Relaxed point defects in Zn2V2O7 (C2/c)

Each is one defect in a periodic cell, named by the atoms that it adds and removes. Nearby atoms may have rearranged, and its site needn't be the most stable one. Unless it was free, the lattice is the bulk crystal's, which may come from another functional.

Mn in place of one V atom (MnO112V31Zn32, atomic moments summing to 1.9 μB), relaxed in r2SCAN:
176
Lattice="-3.7511 8.262 -9.3889 -3.7511 -8.262 -9.3889 -14.9406 0 0.0036" pbc="T T T"
O -22.016 0.778 -17.779
O -14.544 0.783 -17.782
O -17.541 -0.682 -17.719
O -10.076 -0.695 -17.731
O -19.642 1.562 -16.422
O -12.167 1.565 -16.432
V -14.24 -2.103 -16.017
V -6.78 -2.104 -16.021
V -17.975 2.026 -16.012
V -10.502 2.024 -16.021
O -18.464 -1.895 -15.379
O -10.993 -1.906 -15.393
O -14.715 2.243 -15.368
O -7.255 2.235 -15.362
O -14.27 -0.682 -15.136
O -6.817 -0.683 -15.14
O -17.261 0.78 -15.068
O -9.797 0.77 -15.081
Zn -19.168 -3.522 -14.277
Zn -11.697 -3.526 -14.281
Zn -15.423 0.615 -14.268
Zn -7.973 0.614 -14.266
Zn -18.238 -0.614 -13.889
Zn -10.763 -0.627 -13.901
Zn -14.462 3.514 -13.866
Zn -7.057 3.534 -13.88
O -20.138 -4.913 -13.091
O -12.671 -4.911 -13.093
O -16.401 -0.779 -13.09
O -8.927 -0.785 -13.096
O -20.15 3.347 -13.093
O -12.612 3.344 -13.08
O -15.663 -3.451 -13.025
O -8.19 -3.453 -13.024
O -19.398 0.682 -13.03
O -11.879 0.675 -13.001
O -15.641 4.807 -13.02
O -8.208 4.838 -13.04
O -18.938 -2.242 -12.785
O -11.469 -2.246 -12.789
O -15.194 1.894 -12.776
O -7.758 1.911 -12.772
V -15.694 -2.03 -12.145
V -8.218 -2.03 -12.147
V -19.43 2.102 -12.149
V -11.892 2.099 -12.126
O -17.765 -5.699 -11.73
O -10.294 -5.695 -11.733
O -14.027 -1.57 -11.736
O -6.553 -1.572 -11.734
O -10.229 2.543 -11.688
O -17.763 2.56 -11.735
V -16.099 -6.163 -11.319
V -8.628 -6.157 -11.323
V -12.362 -2.034 -11.327
V -4.887 -2.033 -11.324
V -16.094 2.102 -11.32
Mn -8.594 2.059 -11.3
V -12.358 6.238 -11.321
V -4.899 6.232 -11.327
O -12.852 -6.369 -10.683
O -5.381 -6.374 -10.685
O -16.585 -2.241 -10.681
O -9.115 -2.23 -10.684
O -12.814 1.898 -10.678
O -5.387 1.889 -10.694
O -16.585 6.021 -10.683
O -9.123 6.033 -10.689
O -4.94 4.807 -10.452
O -15.392 -4.914 -10.372
O -7.919 -4.908 -10.378
O -12.394 -3.453 -10.444
O -4.918 -3.454 -10.444
O -11.658 -0.786 -10.377
O -4.181 -0.782 -10.38
O -16.124 0.681 -10.44
O -8.597 0.654 -10.443
O -15.381 3.347 -10.372
O -7.963 3.338 -10.387
O -12.384 4.817 -10.441
Zn -13.553 -4.745 -9.578
Zn -6.08 -4.745 -9.582
Zn -17.284 -0.613 -9.579
Zn -9.829 -0.605 -9.586
Zn -13.538 3.517 -9.581
Zn -6.106 3.508 -9.604
Zn -17.291 7.647 -9.577
Zn -9.818 7.656 -9.578
Zn -5.163 -7.659 -9.194
Zn -12.631 -7.65 -9.19
Zn -16.367 -3.525 -9.189
Zn -8.896 -3.517 -9.195
Zn -12.627 0.609 -9.193
Zn -5.16 0.61 -9.201
Zn -16.36 4.74 -9.192
Zn -8.931 4.734 -9.214
O -14.526 -3.353 -8.396
O -7.056 -3.352 -8.402
O -18.263 0.779 -8.4
O -10.785 0.781 -8.407
O -14.522 4.908 -8.399
O -7.079 4.899 -8.422
O -17.524 -4.819 -8.32
O -10.051 -4.81 -8.328
O -13.783 -0.686 -8.328
O -6.318 -0.682 -8.336
O -17.521 3.447 -8.333
O -10.077 3.456 -8.32
O -13.331 -6.025 -8.085
O -5.857 -6.029 -8.094
O -17.065 -1.895 -8.087
O -9.596 -1.889 -8.091
O -13.328 2.234 -8.087
O -5.866 2.239 -8.103
O -17.07 6.366 -8.087
O -9.601 6.367 -8.093
V -6.347 -2.103 -7.457
V -17.553 2.026 -7.453
V -10.089 2.031 -7.45
V -6.359 6.142 -7.471
V -13.819 6.159 -7.452
V -17.557 -6.238 -7.439
V -10.082 -6.231 -7.447
V -13.813 -2.107 -7.449
O -4.691 5.688 -7.056
O -12.147 -2.57 -7.037
O -4.682 -2.568 -7.047
O -15.888 1.562 -7.041
O -8.42 1.574 -7.048
O -12.155 5.698 -7.038
V -10.48 -2.11 -6.624
V -3.019 -2.102 -6.63
V -14.223 2.024 -6.626
V -6.753 2.03 -6.637
O -14.709 -1.899 -5.988
O -7.236 -1.892 -5.993
O -10.978 2.229 -5.986
O -3.506 2.237 -5.995
O -6.77 -4.817 -5.754
O -3.054 -0.681 -5.751
O -6.784 3.45 -5.756
O -14.258 -4.816 -5.744
O -9.762 -3.353 -5.676
O -2.317 -3.352 -5.682
O -10.517 -0.688 -5.748
O -13.515 0.775 -5.68
O -6.047 0.781 -5.692
O -14.257 3.446 -5.748
O -9.785 4.908 -5.682
O -2.316 4.912 -5.686
Zn -15.42 -3.523 -4.885
Zn -7.919 -3.521 -4.882
Zn -11.677 0.604 -4.882
Zn -4.211 0.616 -4.89
Zn -14.488 -0.617 -4.499
Zn -7.025 -0.606 -4.506
Zn -10.759 3.516 -4.499
Zn -3.283 3.516 -4.504
O -12.65 -0.789 -3.702
O -5.19 -0.761 -3.701
O -15.644 0.679 -3.635
O -8.179 0.686 -3.638
O -15.195 -2.242 -3.395
O -7.717 -2.23 -3.396
O -11.457 1.889 -3.393
O -3.985 1.895 -3.397
V -11.936 -2.033 -2.754
V -4.479 -2.013 -2.762
V -15.678 2.1 -2.755
V -8.209 2.105 -2.756
O -10.274 -1.563 -2.34
O -2.811 -1.559 -2.35
O -12.381 0.678 -1.051
O -4.906 0.685 -1.053
O -7.903 -0.774 -0.986
O -0.437 -0.787 -0.987

Mn in place of one V atom (MnO112V31Zn32, charge +1, atomic moments summing to 1 μB), relaxed in r2SCAN:
176
Lattice="-3.7511 8.262 -9.3889 -3.7511 -8.262 -9.3889 -14.9406 0 0.0036" pbc="T T T"
O -22.016 0.779 -17.76
O -14.545 0.793 -17.785
O -17.545 -0.669 -17.723
O -10.065 -0.707 -17.741
O -19.651 1.567 -16.416
O -12.168 1.587 -16.43
V -14.238 -2.082 -16.004
V -6.767 -2.115 -16.03
V -17.977 2.029 -16.014
V -10.505 2.034 -16.02
O -18.469 -1.886 -15.381
O -10.982 -1.924 -15.411
O -14.727 2.246 -15.373
O -7.253 2.214 -15.309
O -14.259 -0.671 -15.11
O -6.801 -0.699 -15.139
O -17.273 0.782 -15.066
O -9.81 0.766 -15.082
Zn -19.148 -3.524 -14.283
Zn -11.7 -3.536 -14.284
Zn -15.439 0.624 -14.267
Zn -7.98 0.593 -14.322
Zn -18.255 -0.607 -13.887
Zn -10.756 -0.646 -13.917
Zn -14.488 3.525 -13.883
Zn -7.017 3.585 -13.937
O -20.13 -4.906 -13.092
O -12.669 -4.914 -13.098
O -16.416 -0.772 -13.087
O -8.913 -0.742 -13.087
O -20.158 3.347 -13.089
O -12.622 3.338 -13.089
O -15.678 -3.444 -13.039
O -8.191 -3.423 -13.028
O -19.425 0.687 -13.028
O -11.835 0.7 -13
O -15.657 4.807 -13.022
O -8.182 4.794 -13.006
O -18.944 -2.237 -12.79
O -11.469 -2.233 -12.805
O -15.184 1.904 -12.778
O -7.823 1.922 -12.738
V -15.703 -2.028 -12.154
V -8.209 -2.004 -12.147
V -19.434 2.104 -12.145
V -11.91 2.116 -12.133
O -14.028 -1.571 -11.754
O -17.766 -5.703 -11.73
O -10.293 -5.702 -11.731
O -6.55 -1.552 -11.735
O -17.766 2.552 -11.735
O -10.204 2.632 -11.67
V -16.099 -6.158 -11.322
V -8.625 -6.15 -11.321
V -12.369 -2.028 -11.34
V -4.878 -2.021 -11.325
V -16.087 2.112 -11.323
Mn -8.641 2.096 -11.322
V -12.344 6.228 -11.325
V -4.88 6.232 -11.322
O -12.855 -6.363 -10.686
O -5.381 -6.367 -10.683
O -16.582 -2.243 -10.685
O -9.096 -2.185 -10.67
O -12.796 1.901 -10.685
O -5.402 1.889 -10.691
O -16.581 6.026 -10.686
O -9.095 6.012 -10.671
O -12.4 -3.443 -10.454
O -8.672 0.709 -10.483
O -12.361 4.8 -10.453
O -4.914 4.804 -10.452
O -15.403 -4.906 -10.372
O -7.918 -4.894 -10.382
O -4.911 -3.438 -10.441
O -11.671 -0.773 -10.388
O -4.159 -0.772 -10.39
O -16.096 0.691 -10.445
O -7.958 3.264 -10.373
O -15.369 3.353 -10.378
Zn -13.561 -4.74 -9.585
Zn -6.072 -4.74 -9.589
Zn -17.253 -0.601 -9.592
Zn -9.861 -0.639 -9.564
Zn -13.536 3.542 -9.568
Zn -6.023 3.503 -9.563
Zn -17.272 7.657 -9.582
Zn -9.807 7.672 -9.582
Zn -12.629 -7.645 -9.199
Zn -5.158 -7.65 -9.198
Zn -16.377 -3.527 -9.185
Zn -8.88 -3.512 -9.193
Zn -12.645 0.602 -9.176
Zn -5.127 0.601 -9.193
Zn -16.352 4.747 -9.196
Zn -8.918 4.779 -9.15
O -7.055 4.874 -8.458
O -14.534 -3.357 -8.387
O -7.041 -3.35 -8.394
O -6.326 -0.675 -8.356
O -18.238 0.786 -8.404
O -10.775 0.777 -8.424
O -14.517 4.921 -8.399
O -17.532 -4.82 -8.287
O -10.054 -4.799 -8.332
O -13.798 -0.691 -8.332
O -10.044 3.449 -8.338
O -17.522 3.458 -8.339
O -13.34 -6.023 -8.088
O -5.855 -6.025 -8.088
O -17.056 -1.882 -8.097
O -9.586 -1.9 -8.08
O -13.319 2.235 -8.103
O -5.847 2.22 -8.094
O -17.062 6.37 -8.092
O -9.592 6.397 -8.08
V -10.09 -6.219 -7.451
V -6.339 -2.09 -7.462
V -17.545 2.04 -7.452
V -10.078 2.026 -7.459
V -6.347 6.128 -7.488
V -13.819 6.175 -7.451
V -17.563 -6.242 -7.418
V -13.818 -2.109 -7.448
O -8.413 1.566 -7.053
O -4.685 5.684 -7.069
O -12.147 -2.564 -7.037
O -4.669 -2.538 -7.047
O -15.878 1.587 -7.041
O -12.151 5.727 -7.033
V -10.484 -2.108 -6.618
V -3.003 -2.079 -6.638
V -14.209 2.033 -6.632
V -6.744 2.019 -6.631
O -14.7 -1.89 -5.982
O -7.227 -1.879 -5.998
O -10.967 2.235 -6
O -3.501 2.249 -5.995
O -10.516 -0.682 -5.75
O -3.034 -0.66 -5.758
O -6.779 3.443 -5.762
O -14.232 3.453 -5.754
O -14.249 -4.817 -5.738
O -6.76 -4.816 -5.736
O -9.767 -3.351 -5.666
O -2.284 -3.328 -5.693
O -13.505 0.784 -5.686
O -6.032 0.78 -5.68
O -9.786 4.916 -5.686
O -2.303 4.904 -5.697
Zn -15.387 -3.514 -4.883
Zn -7.918 -3.499 -4.912
Zn -11.67 0.612 -4.879
Zn -4.189 0.625 -4.881
Zn -14.475 -0.602 -4.494
Zn -7.006 -0.607 -4.494
Zn -10.759 3.52 -4.498
Zn -3.276 3.527 -4.495
O -12.638 -0.783 -3.702
O -5.164 -0.788 -3.7
O -15.648 0.681 -3.635
O -8.176 0.68 -3.638
O -15.18 -2.236 -3.39
O -7.703 -2.24 -3.402
O -11.457 1.901 -3.398
O -3.984 1.91 -3.397
V -11.932 -2.033 -2.756
V -4.462 -2.034 -2.751
V -15.68 2.102 -2.756
V -8.209 2.101 -2.759
O -10.262 -1.584 -2.34
O -2.797 -1.575 -2.349
O -12.372 0.685 -1.05
O -4.891 0.689 -1.055
O -7.891 -0.784 -0.988
O -0.426 -0.783 -0.983

Na in place of one Zn atom (NaO56V16Zn15, charge +1), loosely relaxed in r2SCAN:
88
Lattice="-3.7511 0 -9.3889 7.4703 -8.262 -0.0018 -7.4703 -8.262 0.0018" pbc="T T T"
Zn 2.186 -7.653 -9.303
Zn -1.474 -11.825 -9.162
Zn -5.04 -7.569 -9.173
Zn -1.43 -3.532 -9.198
O -3.386 -15.732 -8.521
O -7.043 -11.472 -8.48
O 0.384 -11.531 -8.428
O -2.626 -13.174 -8.306
O -6.219 -8.847 -8.295
O -3.178 -7.505 -8.341
O 1.1 -8.822 -8.237
O 1.498 -5.931 -8.217
O -2.245 -1.999 -8.224
O -2.19 -10.212 -8.085
O -5.938 -6.021 -8.111
O -2.172 -4.973 -8.096
V -2.742 -14.591 -7.463
V -6.352 -10.287 -7.465
V 1.054 -10.297 -7.43
V -2.345 -6.413 -7.299
O -4.719 -10.837 -7.01
O -4.775 -2.481 -7.006
O -8.567 -6.696 -6.942
O -0.667 -6.94 -6.751
V -3.059 -2.056 -6.697
V -3.055 -10.433 -6.611
V -6.834 -6.229 -6.65
V 0.909 -6.148 -6.644
O -4.007 -14.202 -6.104
O -2.922 -0.554 -6.066
O -7.296 -10.087 -6.026
O 0.149 -10.1 -5.961
O 2.417 -6.934 -5.868
O -3.34 -6.131 -5.926
O 0.686 -4.692 -5.893
O 0.611 -13.047 -5.822
O -2.385 -11.783 -5.744
O -3.043 -9.041 -5.68
O -6.064 -7.406 -5.667
O -2.406 -3.25 -5.623
Zn -0.534 -3.452 -4.966
Zn -0.548 -11.791 -4.914
Zn -4.207 -7.678 -4.881
Zn -7.05 -8.837 -4.51
Zn -3.272 -4.754 -4.503
Zn -3.371 -12.993 -4.443
Zn 0.405 -9.006 -4.359
Na 4.271 -8.115 -4.047
O 2.229 -9.229 -3.754
O -1.472 -13.182 -3.72
O -4.497 -11.604 -3.726
O -5.237 -8.964 -3.672
O -8.352 -7.615 -3.707
O -0.458 -7.452 -3.734
O -1.41 -4.865 -3.745
O -4.568 -3.641 -3.596
O -0.384 -10.545 -3.377
O -3.918 -6.418 -3.354
O -0.269 -2.225 -3.421
O 3.46 -6.221 -3.343
V -0.76 -14.447 -2.812
V 2.897 -10.444 -2.778
V -4.528 -10.248 -2.762
V -0.683 -6.084 -2.776
O 4.594 -9.906 -2.491
O 0.925 -14.086 -2.448
O 0.917 -5.542 -2.276
O -2.864 -9.861 -2.229
V -1.21 -2.06 -1.994
V -1.177 -10.262 -1.869
V -4.877 -6.222 -1.941
V 2.572 -6.097 -1.913
O -5.479 -10.556 -1.367
O -1.651 -14.593 -1.349
O 2.053 -10.555 -1.276
O -1.594 -6.351 -1.332
O -4.939 -7.642 -1.058
O 2.578 -7.572 -1.099
O -1.232 -3.468 -1.096
O -1.069 -11.658 -0.957
O -0.409 -8.97 -1.03
O 3.302 -4.845 -0.982
O -0.559 -0.78 -1.037
O -4.242 -4.968 -0.938
Zn -2.346 -12.898 -0.284
Zn -6.158 -8.942 -0.291
Zn 1.445 -8.895 -0.219
Zn -2.395 -4.735 -0.211

Na in place of one Zn atom (NaO112V32Zn31, charge -1), relaxed in r2SCAN:
176
Lattice="-3.7511 8.262 -9.3889 -3.7511 -8.262 -9.3889 -14.9406 0 0.0036" pbc="T T T"
O -22.013 0.76 -17.75
O -14.562 0.785 -17.795
O -17.561 -0.696 -17.744
O -10.106 -0.67 -17.741
O -12.23 1.706 -16.487
O -19.64 1.651 -16.437
V -6.666 -2.183 -16.052
V -14.251 -2.099 -16.016
V -17.977 2.06 -16.018
V -10.535 2.069 -16.025
O -7.249 2.373 -15.455
O -18.447 -1.917 -15.389
O -11.019 -1.89 -15.377
O -14.78 2.255 -15.392
O -6.433 -0.846 -15.151
O -14.302 -0.682 -15.13
O -17.308 0.78 -15.082
O -9.953 0.78 -15.121
Zn -19.163 -3.537 -14.271
Zn -11.702 -3.511 -14.288
Na -7.848 0.54 -14.291
Zn -15.469 0.622 -14.294
Zn -18.3 -0.61 -13.911
Zn -10.791 -0.587 -13.896
Zn -14.513 3.52 -13.899
Zn -7.069 3.521 -13.881
O -20.141 -4.915 -13.063
O -12.678 -4.906 -13.097
O -16.444 -0.77 -13.102
O -20.141 3.372 -13.092
O -12.687 3.362 -13.084
O -15.676 4.821 -13.061
O -8.193 -3.494 -13.03
O -15.691 -3.436 -13.047
O -9.03 -0.879 -13.038
O -19.416 0.701 -13.021
O -11.978 0.679 -13.013
O -8.199 4.856 -13.026
O -18.981 -2.233 -12.8
O -11.532 -2.23 -12.794
O -15.22 1.888 -12.794
O -7.705 2.02 -12.672
V -15.726 -2.016 -12.164
V -8.262 -2.074 -12.138
V -19.442 2.122 -12.144
V -11.977 2.105 -12.143
O -17.763 -5.71 -11.727
O -10.3 -5.71 -11.745
O -14.067 -1.555 -11.731
O -6.588 -1.561 -11.743
O -17.767 2.57 -11.744
O -10.32 2.55 -11.727
V -16.095 -6.159 -11.321
V -8.63 -6.162 -11.328
V -12.394 -2.012 -11.325
V -4.933 -2.021 -11.337
V -16.109 2.097 -11.331
V -8.634 2.134 -11.274
V -12.37 6.24 -11.322
V -4.893 6.254 -11.323
O -12.861 -6.368 -10.692
O -5.383 -6.376 -10.676
O -9.146 -2.274 -10.662
O -16.618 -2.233 -10.703
O -12.874 1.899 -10.677
O -5.37 1.918 -10.671
O -16.601 6.02 -10.732
O -9.117 6.041 -10.668
O -4.96 -3.438 -10.451
O -15.377 -4.9 -10.398
O -7.929 -4.925 -10.366
O -12.416 -3.435 -10.449
O -11.662 -0.772 -10.383
O -4.216 -0.773 -10.39
O -16.148 0.678 -10.448
O -8.628 0.68 -10.428
O -15.395 3.347 -10.388
O -12.394 4.825 -10.434
O -4.922 4.833 -10.441
O -7.94 3.381 -10.297
Zn -13.546 -4.738 -9.58
Zn -6.084 -4.744 -9.571
Zn -17.316 -0.617 -9.595
Zn -9.805 -0.606 -9.603
Zn -13.548 3.517 -9.587
Zn -6.08 3.536 -9.571
Zn -17.281 7.658 -9.568
Zn -9.826 7.661 -9.572
Zn -12.652 -7.652 -9.195
Zn -5.154 -7.641 -9.156
Zn -16.369 -3.507 -9.218
Zn -8.922 -3.533 -9.18
Zn -12.635 0.61 -9.199
Zn -5.188 0.605 -9.201
Zn -16.386 4.709 -9.235
Zn -8.873 4.765 -9.154
O -17.553 -4.803 -8.439
O -10.184 -4.766 -8.38
O -7.084 -3.365 -8.378
O -14.536 -3.348 -8.401
O -18.279 0.753 -8.39
O -10.797 0.787 -8.402
O -17.6 3.422 -8.398
O -14.534 4.886 -8.406
O -7.018 4.918 -8.361
O -13.81 -0.676 -8.346
O -6.341 -0.693 -8.337
O -10.071 3.465 -8.319
O -17.029 6.305 -8.171
O -13.327 -6.017 -8.094
O -5.852 -6.017 -8.091
O -17.068 -1.887 -8.096
O -9.595 -1.871 -8.08
O -13.319 2.242 -8.086
O -5.867 2.232 -8.084
O -9.594 6.381 -8.08
V -17.57 -6.182 -7.483
V -10.151 -6.182 -7.483
V -13.831 -2.093 -7.459
V -17.585 2.029 -7.472
V -10.098 2.037 -7.453
V -13.827 6.143 -7.473
V -6.365 -2.109 -7.448
V -6.334 6.195 -7.432
O -15.9 1.627 -7.064
O -12.154 5.697 -7.068
O -4.692 -2.553 -7.046
O -12.162 -2.536 -7.047
O -8.431 1.582 -7.036
O -4.666 5.818 -6.985
V -10.49 -2.092 -6.628
V -3.022 -2.096 -6.637
V -14.227 2.041 -6.633
V -6.761 2.028 -6.623
O -14.725 -1.887 -5.998
O -7.25 -1.89 -5.985
O -10.993 2.242 -5.99
O -3.539 2.214 -6.01
O -17.19 4.742 -5.78
O -14.225 -4.786 -5.736
O -6.758 -4.792 -5.708
O -9.778 -3.351 -5.697
O -2.312 -3.336 -5.69
O -10.516 -0.677 -5.737
O -3.048 -0.681 -5.746
O -13.538 0.771 -5.702
O -6.058 0.772 -5.684
O -14.215 3.446 -5.728
O -6.786 3.443 -5.733
O -9.798 4.911 -5.683
Zn -15.42 -3.515 -4.889
Zn -7.943 -3.527 -4.876
Zn -11.693 0.621 -4.902
Zn -4.214 0.605 -4.888
Zn -14.506 -0.606 -4.504
Zn -7.03 -0.608 -4.496
Zn -10.773 3.526 -4.498
Zn -3.279 3.5 -4.519
O -12.661 -0.765 -3.722
O -5.197 -0.754 -3.687
O -15.665 0.681 -3.641
O -8.199 0.687 -3.649
O -15.202 -2.224 -3.401
O -7.723 -2.231 -3.393
O -11.464 1.896 -3.403
O -3.977 1.884 -3.395
V -11.95 -2.022 -2.786
V -8.219 2.105 -2.765
V -4.479 -2 -2.742
V -15.683 2.093 -2.743
O -10.284 -1.571 -2.354
O -2.809 -1.545 -2.337
O -4.915 0.682 -1.056
O -7.912 -0.769 -0.994
O -0.428 -0.761 -0.993
O -12.364 0.684 -1.047

Ti in place of one V atom (O56TiV15Zn16, charge -1), loosely relaxed in r2SCAN:
88
Lattice="-3.7511 0 -9.3889 7.4703 -8.262 -0.0018 -7.4703 -8.262 0.0018" pbc="T T T"
Zn -1.422 -11.783 -9.211
Zn -5.153 -7.65 -9.206
Zn 2.288 -7.64 -9.2
Zn -1.416 -3.542 -9.23
O -3.327 -15.75 -8.427
O -2.585 -13.078 -8.385
O -7.05 -11.572 -8.353
O 0.411 -11.619 -8.406
O -3.339 -7.482 -8.368
O 1.168 -8.955 -8.322
O -6.32 -8.915 -8.313
O -2.618 -4.801 -8.325
O -2.125 -10.167 -8.092
O -5.846 -6.012 -8.077
O 1.611 -6.012 -8.095
O -2.132 -1.912 -8.114
V -2.611 -14.493 -7.492
V 1.12 -10.377 -7.45
V -2.619 -6.225 -7.452
V -6.342 -10.335 -7.425
O -4.673 -10.806 -7.021
O -8.411 -6.679 -7.047
O -0.946 -6.672 -7.041
O -4.688 -2.588 -7.044
V -3.004 -10.37 -6.621
V -6.746 -6.228 -6.625
V 0.724 -6.225 -6.632
V -3.02 -2.11 -6.65
O -3.523 -14.258 -6.069
O 0.225 -10.158 -5.99
O -7.243 -10.144 -5.963
O -3.502 -6.02 -5.98
O 4.403 -8.941 -5.79
O 0.693 -13.069 -5.747
O -2.31 -11.634 -5.683
O -3.02 -8.951 -5.735
O -6.03 -7.475 -5.68
O 1.432 -7.484 -5.701
O 0.699 -4.808 -5.743
O -2.301 -3.338 -5.693
Zn -0.469 -11.778 -4.88
Zn -4.183 -7.649 -4.889
Zn 3.279 -7.644 -4.886
Zn -0.466 -3.528 -4.868
Zn -3.288 -13.038 -4.488
Zn -6.998 -8.866 -4.485
Zn 0.437 -8.854 -4.504
Zn -3.275 -4.735 -4.501
O -1.416 -13.154 -3.7
O -4.442 -11.689 -3.659
O 2.272 -9.057 -3.722
O -5.158 -9.023 -3.702
O -0.774 -7.604 -3.676
O -1.457 -4.895 -3.71
O -4.447 -3.449 -3.658
O -8.162 -7.572 -3.648
O 3.589 -6.383 -3.478
O -0.249 -10.497 -3.391
O -3.98 -6.37 -3.393
O -0.241 -2.231 -3.386
V -0.732 -14.417 -2.761
V -4.465 -10.286 -2.756
V 2.977 -10.296 -2.766
V -0.766 -6.182 -2.774
O 4.655 -9.858 -2.354
O 0.855 -5.763 -2.383
O 0.939 -13.97 -2.342
O -2.8 -9.848 -2.313
V -1.125 -10.296 -1.917
V -4.865 -6.164 -1.93
Ti 2.643 -6.202 -1.928
V -1.149 -2.032 -1.933
O -1.616 -14.623 -1.3
O -5.391 -10.475 -1.316
O 2.069 -10.549 -1.327
O -1.667 -6.384 -1.296
O -1.14 -11.712 -1.03
O -0.418 -9.049 -0.971
O 2.659 -7.681 -0.989
O -4.896 -7.581 -1.042
O -4.155 -4.911 -0.994
O 3.33 -4.829 -0.954
O -1.164 -3.444 -1.04
O -0.456 -0.771 -0.994
Zn -2.355 -12.986 -0.2
Zn -6.08 -8.875 -0.203
Zn 1.441 -8.858 -0.185
Zn -2.315 -4.755 -0.2

Ti in place of one V atom (O56TiV15Zn16, charge +3), loosely relaxed in r2SCAN:
88
Lattice="-3.7511 0 -9.3889 7.4703 -8.262 -0.0018 -7.4703 -8.262 0.0018" pbc="T T T"
Zn -1.397 -11.812 -9.223
Zn 2.277 -7.686 -9.194
Zn -5.157 -7.635 -9.23
Zn -1.376 -3.435 -8.992
O -3.22 -7.46 -8.562
O -3.327 -15.776 -8.431
O -2.603 -13.093 -8.393
O -6.96 -11.609 -8.432
O 0.431 -11.648 -8.401
O 1.045 -8.932 -8.368
O -2.62 -4.736 -8.336
O -6.181 -8.955 -8.23
O -5.83 -6.07 -8.097
O -2.052 -1.826 -8.07
O -2.119 -10.263 -8.033
O 1.664 -6.044 -8.034
V -2.603 -14.511 -7.511
V 1.095 -10.352 -7.482
V -2.618 -6.198 -7.516
V -6.297 -10.381 -7.386
O -4.678 -2.46 -7.1
O -8.407 -6.656 -7.039
O -0.961 -6.582 -7.037
O -4.671 -10.904 -6.915
V -3.006 -10.404 -6.566
V -6.724 -6.27 -6.625
V 0.713 -6.206 -6.6
V -3.022 -2.064 -6.637
O -3.555 -14.304 -6.088
O -3.565 -6.048 -6.085
O -7.285 -10.198 -5.987
O 0.23 -10.179 -5.993
O 0.772 -13.1 -5.769
O -3.049 -8.931 -5.794
O 4.457 -8.93 -5.733
O 1.365 -7.491 -5.652
O 0.711 -4.787 -5.716
O -2.373 -3.353 -5.706
O -2.269 -11.593 -5.553
O -6.074 -7.536 -5.631
Zn -0.358 -11.815 -4.875
Zn -4.211 -7.682 -4.906
Zn 3.221 -7.696 -4.946
Zn -0.548 -3.557 -4.871
Zn -3.107 -13.098 -4.629
Zn -3.428 -4.727 -4.582
Zn -7.046 -8.904 -4.497
Zn 0.381 -8.855 -4.517
O -5.142 -9.264 -3.759
O -1.586 -4.946 -3.793
O -1.345 -13.202 -3.718
O 2.244 -8.982 -3.671
O -0.968 -7.687 -3.736
O -4.525 -3.418 -3.631
O -8.157 -7.639 -3.521
O -4.035 -6.371 -3.457
O 3.608 -6.421 -3.523
O -4.483 -12.062 -3.38
O -0.177 -10.511 -3.392
O -0.231 -2.272 -3.396
V -0.921 -6.246 -2.881
V 2.97 -10.251 -2.767
V -0.713 -14.447 -2.706
V -4.481 -10.426 -2.72
O 0.772 -5.83 -2.66
Ti 2.534 -5.509 -2.487
O -2.823 -9.996 -2.401
O 4.648 -9.813 -2.421
O 0.937 -13.988 -2.287
V -1.117 -10.324 -1.967
V -1.171 -2.03 -1.959
V -4.859 -6.187 -1.944
O -1.7 -6.385 -1.337
O -1.64 -14.58 -1.238
O -5.334 -10.544 -1.244
O 2.151 -10.369 -1.226
O -0.484 -9.015 -1.05
O -4.877 -7.638 -1.111
O -1.223 -3.453 -1.102
O -1.049 -11.716 -1.049
O -4.16 -4.927 -0.999
O -0.456 -0.801 -0.976
O 3.35 -4.964 -0.759
O 2.874 -6.294 -0.742
Zn -6.085 -8.857 -0.211
Zn -2.319 -4.765 -0.189
Zn 1.247 -9.025 -0.092
Zn -2.086 -12.969 -0.046
